Relaxed structures from a DFT study of the reaction ZnEt2 → ZnEt* + Et* (dissociative adsorption) on bare Ir(111)

They can include metastable forms and reference structures, such as a clean host or a free molecule. Learned potentials proposed many of the starting structures, and made any amorphous part.

A slab (C4H10Ir64Zn), relaxed in r2SCAN+rVV10 with the first 32 atoms held:
79
Lattice="10.8437 0 0 -5.4218 9.3909 0 0 0 25" pbc="T T F"
Ir 0 1.565 6
Ir 2.711 1.565 6
Ir 5.422 1.565 6
Ir 8.133 1.565 6
Ir -1.355 3.913 6
Ir 1.355 3.913 6
Ir 4.066 3.913 6
Ir 6.777 3.913 6
Ir -2.711 6.261 6
Ir 0 6.261 6
Ir 2.711 6.261 6
Ir 5.422 6.261 6
Ir -4.066 8.608 6
Ir -1.355 8.608 6
Ir 1.355 8.608 6
Ir 4.066 8.608 6
Ir 1.355 0.783 8.213
Ir 4.066 0.783 8.213
Ir 6.777 0.783 8.213
Ir 9.488 0.783 8.213
Ir 0 3.13 8.213
Ir 2.711 3.13 8.213
Ir 5.422 3.13 8.213
Ir 8.133 3.13 8.213
Ir -1.356 5.478 8.213
Ir 1.355 5.478 8.213
Ir 4.066 5.478 8.213
Ir 6.777 5.478 8.213
Ir -2.711 7.826 8.213
Ir 0 7.826 8.213
Ir 2.711 7.826 8.213
Ir 5.422 7.826 8.213
Ir 0.004 0.009 10.396
Ir 2.702 0.009 10.394
Ir 5.415 0.003 10.391
Ir 8.134 0.001 10.391
Ir -1.351 2.351 10.386
Ir 1.353 2.36 10.418
Ir 4.057 2.352 10.387
Ir 6.774 2.35 10.392
Ir -2.707 4.696 10.396
Ir 0.012 4.688 10.409
Ir 2.698 4.689 10.409
Ir 5.414 4.697 10.394
Ir -4.069 7.047 10.381
Ir -1.358 7.044 10.392
Ir 1.353 7.039 10.388
Ir 4.063 7.044 10.394
Ir -0.02 1.57 12.59
Ir 2.732 1.568 12.59
Ir 5.425 1.564 12.566
Ir 8.128 1.564 12.566
Ir -1.368 3.91 12.563
Ir 4.078 3.907 12.565
Ir 6.776 3.916 12.568
Ir -2.712 6.259 12.566
Ir -0.004 6.279 12.56
Ir 2.717 6.279 12.561
Ir 5.423 6.26 12.567
Ir -4.064 8.578 12.577
Ir -1.348 8.605 12.573
Ir 1.357 8.612 12.566
Ir 4.062 8.609 12.574
Ir 1.354 3.933 12.723
Zn 1.357 0.708 14.669
C 1.435 4.096 14.842
H 1.956 5.033 15.062
H 2.093 3.286 15.173
H -0.542 4.886 15.286
H -0.444 3.125 15.368
C 0.105 4.05 15.568
H -4.32 7.656 16.48
H 4.954 8.445 16.482
C 1.213 0.442 16.595
H 0.27 4.111 16.651
C -4.881 8.496 16.897
H 2.224 0.49 17.008
H 0.646 1.282 17.006
H 5.88 8.329 17.976

A slab (C4H10Ir64Zn), relaxed in r2SCAN+rVV10 with the first 32 atoms held:
79
Lattice="10.8437 0 0 -5.4218 9.3909 0 0 0 25" pbc="T T F"
Ir 0 1.565 6
Ir 2.711 1.565 6
Ir 5.422 1.565 6
Ir 8.133 1.565 6
Ir -1.355 3.913 6
Ir 1.355 3.913 6
Ir 4.066 3.913 6
Ir 6.777 3.913 6
Ir -2.711 6.261 6
Ir 0 6.261 6
Ir 2.711 6.261 6
Ir 5.422 6.261 6
Ir -4.066 8.608 6
Ir -1.355 8.608 6
Ir 1.355 8.608 6
Ir 4.066 8.608 6
Ir 1.355 0.783 8.213
Ir 4.066 0.783 8.213
Ir 6.777 0.783 8.213
Ir 9.488 0.783 8.213
Ir 0 3.13 8.213
Ir 2.711 3.13 8.213
Ir 5.422 3.13 8.213
Ir 8.133 3.13 8.213
Ir -1.356 5.478 8.213
Ir 1.355 5.478 8.213
Ir 4.066 5.478 8.213
Ir 6.777 5.478 8.213
Ir -2.711 7.826 8.213
Ir 0 7.826 8.213
Ir 2.711 7.826 8.213
Ir 5.422 7.826 8.213
Ir 0.003 0.006 10.387
Ir 2.707 0.016 10.41
Ir 5.414 0.005 10.389
Ir 8.132 0.004 10.391
Ir 1.361 2.343 10.416
Ir 4.05 2.343 10.407
Ir 6.773 2.348 10.395
Ir -1.348 2.35 10.395
Ir -2.711 4.696 10.378
Ir 0 4.686 10.396
Ir 2.707 4.69 10.387
Ir 5.417 4.693 10.396
Ir -4.066 7.049 10.395
Ir -1.358 7.045 10.391
Ir 1.352 7.04 10.391
Ir 4.064 7.045 10.394
Ir -0.005 1.546 12.592
Ir 5.441 1.558 12.562
Ir 8.13 1.56 12.573
Ir -1.381 3.924 12.58
Ir 1.374 3.927 12.587
Ir 4.068 3.929 12.564
Ir 6.778 3.916 12.563
Ir -2.711 6.26 12.565
Ir 0.002 6.264 12.574
Ir 2.712 6.263 12.567
Ir 5.425 6.259 12.57
Ir -4.077 8.599 12.564
Ir -1.341 8.591 12.559
Ir 1.361 8.603 12.566
Ir 4.066 8.607 12.567
Ir 2.735 1.554 12.713
Zn -0.118 3.191 14.672
C 2.885 1.403 14.826
H 2.856 0.336 15.063
H 5.039 1.622 15.072
H 1.968 1.843 15.226
H 4.139 3.131 15.268
C 4.1 2.052 15.454
H 1.005 5.416 16.42
H 4.096 1.896 16.54
C 0.057 3.457 16.597
H 2.146 4.093 16.595
H -0.917 3.815 16.944
C 1.166 4.456 16.915
H 0.235 2.486 17.068
H 1.228 4.652 17.991

A slab (C4H10Ir64Zn), relaxed in r2SCAN+rVV10 with the first 32 atoms held:
79
Lattice="10.8437 0 0 -5.4218 9.3909 0 0 0 25" pbc="T T F"
Ir 0 1.565 6
Ir 2.711 1.565 6
Ir 5.422 1.565 6
Ir 8.133 1.565 6
Ir -1.355 3.913 6
Ir 1.355 3.913 6
Ir 4.066 3.913 6
Ir 6.777 3.913 6
Ir -2.711 6.261 6
Ir 0 6.261 6
Ir 2.711 6.261 6
Ir 5.422 6.261 6
Ir -4.066 8.608 6
Ir -1.355 8.608 6
Ir 1.355 8.608 6
Ir 4.066 8.608 6
Ir 1.355 0.783 8.213
Ir 4.066 0.783 8.213
Ir 6.777 0.783 8.213
Ir 9.488 0.783 8.213
Ir 0 3.13 8.213
Ir 2.711 3.13 8.213
Ir 5.422 3.13 8.213
Ir 8.133 3.13 8.213
Ir -1.356 5.478 8.213
Ir 1.355 5.478 8.213
Ir 4.066 5.478 8.213
Ir 6.777 5.478 8.213
Ir -2.711 7.826 8.213
Ir 0 7.826 8.213
Ir 2.711 7.826 8.213
Ir 5.422 7.826 8.213
Ir 0.003 0.008 10.394
Ir 2.7 0.011 10.397
Ir 5.414 0.002 10.391
Ir 8.133 0.002 10.391
Ir -1.351 2.351 10.386
Ir 1.355 2.36 10.417
Ir 4.057 2.352 10.388
Ir 6.772 2.35 10.392
Ir -2.71 4.698 10.394
Ir 0.01 4.688 10.41
Ir 2.695 4.689 10.409
Ir 5.412 4.696 10.396
Ir -4.069 7.047 10.38
Ir -1.359 7.045 10.393
Ir 1.352 7.039 10.387
Ir 4.063 7.043 10.392
Ir -0.027 1.571 12.578
Ir 2.727 1.568 12.597
Ir 5.425 1.563 12.566
Ir 8.129 1.565 12.567
Ir -1.37 3.909 12.563
Ir 4.076 3.91 12.564
Ir 6.777 3.915 12.568
Ir -2.713 6.258 12.566
Ir -0.006 6.278 12.56
Ir 2.714 6.279 12.56
Ir 5.422 6.261 12.566
Ir -4.067 8.579 12.581
Ir -1.35 8.607 12.574
Ir 1.355 8.611 12.566
Ir 4.06 8.605 12.574
Ir 1.357 3.933 12.721
Zn 1.383 0.697 14.669
C 1.258 4.1 14.84
H 0.788 5.065 15.052
H 0.554 3.328 15.163
H 3.28 4.768 15.286
H 3.065 3.02 15.41
C 2.575 3.984 15.581
H 4.363 9.055 16.117
H 9.664 1.415 16.18
C 0.838 0.659 16.543
C 10.161 0.552 16.633
H 2.405 4.083 16.66
H 1.212 1.563 17.03
H -4.092 9.192 17.009
H 9.827 0.49 17.674

A slab (C4H10Ir64Zn), relaxed in r2SCAN+rVV10 with the first 32 atoms held:
79
Lattice="10.8437 0 0 -5.4218 9.3909 0 0 0 25" pbc="T T F"
Ir 0 1.565 6
Ir 2.711 1.565 6
Ir 5.422 1.565 6
Ir 8.133 1.565 6
Ir -1.355 3.913 6
Ir 1.355 3.913 6
Ir 4.066 3.913 6
Ir 6.777 3.913 6
Ir -2.711 6.261 6
Ir 0 6.261 6
Ir 2.711 6.261 6
Ir 5.422 6.261 6
Ir -4.066 8.608 6
Ir -1.355 8.608 6
Ir 1.355 8.608 6
Ir 4.066 8.608 6
Ir 1.355 0.783 8.213
Ir 4.066 0.783 8.213
Ir 6.777 0.783 8.213
Ir 9.488 0.783 8.213
Ir 0 3.13 8.213
Ir 2.711 3.13 8.213
Ir 5.422 3.13 8.213
Ir 8.133 3.13 8.213
Ir -1.356 5.478 8.213
Ir 1.355 5.478 8.213
Ir 4.066 5.478 8.213
Ir 6.777 5.478 8.213
Ir -2.711 7.826 8.213
Ir 0 7.826 8.213
Ir 2.711 7.826 8.213
Ir 5.422 7.826 8.213
Ir 0.004 0.007 10.39
Ir 2.703 0.003 10.402
Ir 5.413 0.003 10.389
Ir 8.131 0.001 10.393
Ir -1.348 2.349 10.394
Ir 4.058 2.348 10.391
Ir 6.773 2.349 10.392
Ir 1.353 2.358 10.406
Ir -2.709 4.702 10.396
Ir 0.008 4.69 10.41
Ir 2.697 4.69 10.405
Ir 5.413 4.698 10.396
Ir -4.065 7.048 10.387
Ir -1.359 7.042 10.389
Ir 1.352 7.039 10.39
Ir 4.061 7.041 10.393
Ir -0.018 1.561 12.566
Ir 2.722 1.585 12.576
Ir 5.432 1.566 12.568
Ir 8.131 1.566 12.568
Ir -1.369 3.908 12.564
Ir 4.078 3.908 12.565
Ir 6.777 3.914 12.569
Ir -2.712 6.252 12.571
Ir -0.001 6.274 12.564
Ir 2.712 6.275 12.563
Ir 5.423 6.262 12.567
Ir -4.089 8.593 12.599
Ir -1.332 8.593 12.585
Ir 1.356 8.611 12.568
Ir 4.067 8.607 12.57
Ir 1.358 3.917 12.7
Zn -2.771 9.361 14.666
C 1.323 3.909 14.822
H 1.273 2.856 15.116
H 0.378 4.376 15.11
H 3.451 4.146 15.223
H 2.545 5.663 15.239
C 2.49 4.598 15.497
H 4.527 1.956 16.01
H 5.296 0.38 16.104
C 3.153 0.337 16.516
C 4.523 1.008 16.555
H 2.392 4.527 16.588
H 2.377 0.971 16.956
H -2.271 8.778 17.056
H 4.836 1.221 17.584

A slab (C4H10Ir64Zn), relaxed in r2SCAN+rVV10 with the first 32 atoms held:
79
Lattice="10.8437 0 0 -5.4218 9.3909 0 0 0 25" pbc="T T F"
Ir 0 1.565 6
Ir 2.711 1.565 6
Ir 5.422 1.565 6
Ir 8.133 1.565 6
Ir -1.355 3.913 6
Ir 1.355 3.913 6
Ir 4.066 3.913 6
Ir 6.777 3.913 6
Ir -2.711 6.261 6
Ir 0 6.261 6
Ir 2.711 6.261 6
Ir 5.422 6.261 6
Ir -4.066 8.608 6
Ir -1.355 8.608 6
Ir 1.355 8.608 6
Ir 4.066 8.608 6
Ir 1.355 0.783 8.213
Ir 4.066 0.783 8.213
Ir 6.777 0.783 8.213
Ir 9.488 0.783 8.213
Ir 0 3.13 8.213
Ir 2.711 3.13 8.213
Ir 5.422 3.13 8.213
Ir 8.133 3.13 8.213
Ir -1.356 5.478 8.213
Ir 1.355 5.478 8.213
Ir 4.066 5.478 8.213
Ir 6.777 5.478 8.213
Ir -2.711 7.826 8.213
Ir 0 7.826 8.213
Ir 2.711 7.826 8.213
Ir 5.422 7.826 8.213
Ir 0.002 0.007 10.393
Ir 2.71 0.013 10.41
Ir 5.413 0.003 10.391
Ir 8.128 0.002 10.393
Ir 1.362 2.345 10.409
Ir 4.052 2.342 10.405
Ir 6.769 2.349 10.392
Ir -1.35 2.352 10.389
Ir -2.709 4.699 10.385
Ir 0 4.694 10.402
Ir 2.704 4.692 10.388
Ir 5.415 4.692 10.396
Ir -4.063 7.047 10.395
Ir -1.36 7.044 10.391
Ir 1.351 7.04 10.388
Ir 4.06 7.042 10.394
Ir -0.013 1.553 12.564
Ir 5.434 1.558 12.564
Ir 8.132 1.567 12.569
Ir -1.385 3.897 12.582
Ir 1.377 3.912 12.579
Ir 4.07 3.925 12.565
Ir 6.776 3.913 12.567
Ir -2.72 6.262 12.57
Ir 0 6.284 12.6
Ir 2.719 6.267 12.569
Ir 5.424 6.261 12.569
Ir -4.077 8.598 12.564
Ir -1.343 8.599 12.566
Ir 1.357 8.606 12.567
Ir 4.066 8.608 12.568
Ir 2.716 1.565 12.7
Zn 0.002 4.747 14.664
C 2.683 1.533 14.822
H 2.674 0.478 15.108
H 1.718 1.96 15.11
H 3.845 3.328 15.239
H 4.795 1.838 15.259
C 3.816 2.265 15.509
H -0.568 2.083 16.032
H 8.85 3.074 16.285
C -0.119 4.167 16.524
H 3.697 2.205 16.599
C -0.971 2.905 16.632
H 0.901 4 16.881
H -0.542 4.992 17.102
H -1.03 2.551 17.667

A slab (C4H10Ir64Zn), relaxed in r2SCAN+rVV10 with the first 32 atoms held:
79
Lattice="10.8437 0 0 -5.4218 9.3909 0 0 0 25" pbc="T T F"
Ir 0 1.565 6
Ir 2.711 1.565 6
Ir 5.422 1.565 6
Ir 8.133 1.565 6
Ir -1.355 3.913 6
Ir 1.355 3.913 6
Ir 4.066 3.913 6
Ir 6.777 3.913 6
Ir -2.711 6.261 6
Ir 0 6.261 6
Ir 2.711 6.261 6
Ir 5.422 6.261 6
Ir -4.066 8.608 6
Ir -1.355 8.608 6
Ir 1.355 8.608 6
Ir 4.066 8.608 6
Ir 1.355 0.783 8.213
Ir 4.066 0.783 8.213
Ir 6.777 0.783 8.213
Ir 9.488 0.783 8.213
Ir 0 3.13 8.213
Ir 2.711 3.13 8.213
Ir 5.422 3.13 8.213
Ir 8.133 3.13 8.213
Ir -1.356 5.478 8.213
Ir 1.355 5.478 8.213
Ir 4.066 5.478 8.213
Ir 6.777 5.478 8.213
Ir -2.711 7.826 8.213
Ir 0 7.826 8.213
Ir 2.711 7.826 8.213
Ir 5.422 7.826 8.213
Ir 0.003 0.004 10.403
Ir 2.701 0.009 10.391
Ir 5.416 0.001 10.391
Ir 8.136 0.003 10.391
Ir -1.353 2.347 10.389
Ir 4.055 2.35 10.395
Ir 6.776 2.349 10.39
Ir 1.352 2.36 10.405
Ir -2.709 4.699 10.393
Ir 0.008 4.691 10.405
Ir 2.696 4.691 10.41
Ir 5.413 4.701 10.398
Ir -1.357 7.04 10.391
Ir 1.352 7.04 10.389
Ir 4.064 7.042 10.389
Ir 6.77 7.048 10.388
Ir -0.012 1.587 12.574
Ir 2.724 1.561 12.566
Ir 5.427 1.563 12.565
Ir 8.122 1.569 12.568
Ir -1.366 3.911 12.563
Ir 4.078 3.912 12.566
Ir 6.778 3.913 12.569
Ir -2.71 6.261 12.569
Ir -0.002 6.272 12.561
Ir 2.712 6.274 12.564
Ir 5.424 6.253 12.57
Ir -4.043 8.591 12.599
Ir -1.355 8.605 12.569
Ir 1.353 8.61 12.567
Ir 4.042 8.593 12.587
Ir 1.361 3.912 12.71
Zn -5.365 9.38 14.661
C 1.329 3.934 14.832
H 0.381 3.472 15.12
H 1.282 4.988 15.118
H 2.556 2.182 15.255
H 3.453 3.703 15.262
C 2.49 3.245 15.518
H 9.193 2.129 16.003
H 8.29 0.625 16.083
C 10.419 0.393 16.509
C 9.113 1.18 16.542
H 2.373 3.309 16.608
H 0.401 0.954 16.957
H 4.913 8.833 17.042
H 8.814 1.415 17.57

A slab (C4H10Ir64Zn), relaxed in r2SCAN+rVV10 with the first 32 atoms held:
79
Lattice="10.8437 0 0 -5.4218 9.3909 0 0 0 25" pbc="T T F"
Ir 0 1.565 6
Ir 2.711 1.565 6
Ir 5.422 1.565 6
Ir 8.133 1.565 6
Ir -1.356 3.913 6
Ir 1.356 3.913 6
Ir 4.066 3.913 6
Ir 6.777 3.913 6
Ir -2.711 6.261 6
Ir 0 6.261 6
Ir 2.711 6.261 6
Ir 5.422 6.261 6
Ir -4.066 8.608 6
Ir -1.356 8.608 6
Ir 1.356 8.608 6
Ir 4.066 8.608 6
Ir 1.356 0.783 8.214
Ir 4.066 0.783 8.214
Ir 6.777 0.783 8.214
Ir 9.488 0.783 8.214
Ir 0 3.13 8.214
Ir 2.711 3.13 8.214
Ir 5.422 3.13 8.214
Ir 8.133 3.13 8.214
Ir -1.356 5.478 8.214
Ir 1.356 5.478 8.214
Ir 4.066 5.478 8.214
Ir 6.777 5.478 8.214
Ir -2.711 7.826 8.214
Ir 0 7.826 8.214
Ir 2.711 7.826 8.214
Ir 5.422 7.826 8.214
Ir 0.001 0.003 10.393
Ir 2.707 0.015 10.41
Ir 5.417 0.001 10.394
Ir 8.128 0 10.392
Ir 1.364 2.345 10.403
Ir 4.049 2.346 10.411
Ir 6.768 2.349 10.392
Ir -1.352 2.351 10.392
Ir -2.712 4.697 10.391
Ir 0.002 4.695 10.393
Ir 2.705 4.696 10.395
Ir 5.413 4.692 10.394
Ir -4.068 7.049 10.395
Ir -1.359 7.049 10.387
Ir 1.354 7.039 10.396
Ir 4.065 7.044 10.383
Ir -0.011 1.56 12.563
Ir 5.435 1.565 12.565
Ir 8.134 1.567 12.568
Ir -1.364 3.908 12.573
Ir 1.353 3.899 12.572
Ir 4.078 3.921 12.57
Ir 6.781 3.914 12.569
Ir -2.713 6.256 12.568
Ir -0.02 6.27 12.585
Ir 2.725 6.27 12.599
Ir 5.423 6.259 12.569
Ir -4.077 8.597 12.565
Ir -1.351 8.597 12.563
Ir 1.361 8.615 12.57
Ir 4.065 8.607 12.566
Ir 2.717 1.557 12.708
Zn 1.388 5.508 14.671
C 2.706 1.543 14.829
H 1.764 1.07 15.12
H 2.655 2.593 15.133
H 4.836 1.321 15.226
H -1.476 9.184 15.207
C 3.88 0.852 15.489
H 0.059 3.114 16.012
H -1.102 4.432 16.01
C -0.215 4.044 16.518
C 0.931 5.052 16.513
H 3.779 0.896 16.581
H 1.825 4.655 17
H 0.658 5.979 17.025
H -0.514 3.784 17.54
